Relaxed surfaces of PbSbO2I (I4mm)

Miller indices refer to the conventional cell with roughly a = 4.0 Å, c = 13.8 Å. A slab's termination, or an adsorbate's site, needn't be the most stable one. Unless it was free, the lattice is the bulk crystal's, which may come from another functional.

A (110) slab (6 I, 12 O, 6 Pb and 6 Sb atoms), relaxed in r2SCAN+rVV10 with the first 12 atoms held:
30
Lattice="5.6048 0 0 -2.8024 6.8515 0 0 0 31.2345" pbc="T T F"
O -1.401 5.383 12.815
O 1.401 5.383 12.815
I 2.802 2.097 14.216
Sb 0 4.43 14.216
Pb 2.802 6.839 14.216
O -1.401 5.383 15.617
O 1.401 5.383 15.617
I 0 2.097 17.018
Sb 2.802 4.43 17.018
Pb 0 6.839 17.018
O -1.401 5.383 18.42
O 1.401 5.383 18.42
O 0.329 5.934 7.801
I 2.978 2.486 8.079
Pb 5.029 0.087 8.287
Sb 0.094 4.422 8.944
O -1.299 5.302 10.137
O 1.576 5.42 10.111
I 0.029 1.837 11.257
Sb 2.886 4.441 11.415
Pb 0.014 6.848 11.45
Sb 0.083 4.441 19.82
Pb -2.788 6.848 19.785
I 2.831 1.837 19.978
O 1.504 5.302 21.097
O -1.226 5.42 21.124
Sb 2.896 4.422 22.291
Pb 2.226 0.087 22.947
I 0.176 2.486 23.156
O 3.131 5.934 23.433

A (105) slab (6 I, 12 O, 6 Pb and 6 Sb atoms), relaxed in r2SCAN+rVV10 with the first 12 atoms held:
30
Lattice="3.9632 0 0 -1.9816 12.0463 0 0 0 27.4964" pbc="T T F"
I 0 5.09 11.27
O 1.982 10.218 11.718
Sb 1.982 8.046 12.061
O 0 8.589 12.845
Pb 0 11.046 12.915
I 0 1.83 13.524
O 1.982 6.959 13.972
Sb 1.982 4.787 14.315
O 0 5.329 15.1
Pb 0 7.786 15.169
I 1.982 10.617 15.778
O 1.982 3.699 16.227
O 0 4.321 7.64
Sb 0 2.35 7.732
O 1.982 2.823 8.423
Pb 1.982 5.268 8.428
I 0 8.532 9.024
O 0 1.415 9.59
Sb 1.982 11.163 9.88
O 0 11.784 10.627
Pb 1.982 2.173 10.734
Sb 1.982 1.664 16.51
O 0 2.042 17.377
Pb 0 4.601 17.521
I 1.982 7.243 17.926
O 1.982 0.432 18.366
Sb 0 10.481 18.514
O 1.982 10.794 19.304
Pb 0 1.199 19.611
I 1.982 3.775 20.139

A (105) slab (9 I, 18 O, 9 Pb and 9 Sb atoms), relaxed in r2SCAN+rVV10 with the first 15 atoms held:
45
Lattice="3.9632 0 0 -1.9816 12.0463 0 0 0 34.2588" pbc="T T F"
O 1.982 6.959 13.972
Sb 1.982 4.787 14.315
O 0 5.329 15.1
Pb 0 7.786 15.169
I 1.982 10.617 15.778
O 1.982 3.699 16.227
Sb 1.982 1.527 16.57
O 0 2.069 17.354
Pb 0 4.527 17.424
I 1.982 7.357 18.032
O 1.982 0.439 18.481
Sb 0 10.313 18.824
O 1.982 10.856 19.608
Pb 0 1.267 19.678
I 1.982 4.097 20.286
O 0 4.279 7.623
Sb 0 2.312 7.772
Pb 1.982 5.245 8.39
O 1.982 2.801 8.464
I 0 8.532 9.06
O 0 1.405 9.645
Sb 1.982 11.154 9.941
O 0 11.778 10.673
Pb 1.982 2.158 10.783
I 0 5.099 11.197
O 1.982 10.206 11.783
Sb 1.982 8.024 12.082
O 0 8.581 12.864
Pb 0 11.017 12.98
I 0 1.827 13.612
O 0 9.261 20.725
Sb 0 7.146 21.128
O 1.982 7.67 21.872
Pb 1.982 10.063 21.942
I 1.982 0.897 22.524
O 0 6.07 23.012
Sb 0 4.022 23.263
O 1.982 4.392 24.138
Pb 1.982 6.933 24.333
I 0 9.576 24.7
O 0 2.767 25.109
Sb 0 0.767 25.237
O 1.982 1.078 26.036
Pb 1.982 3.512 26.36
I 0 6.099 26.925
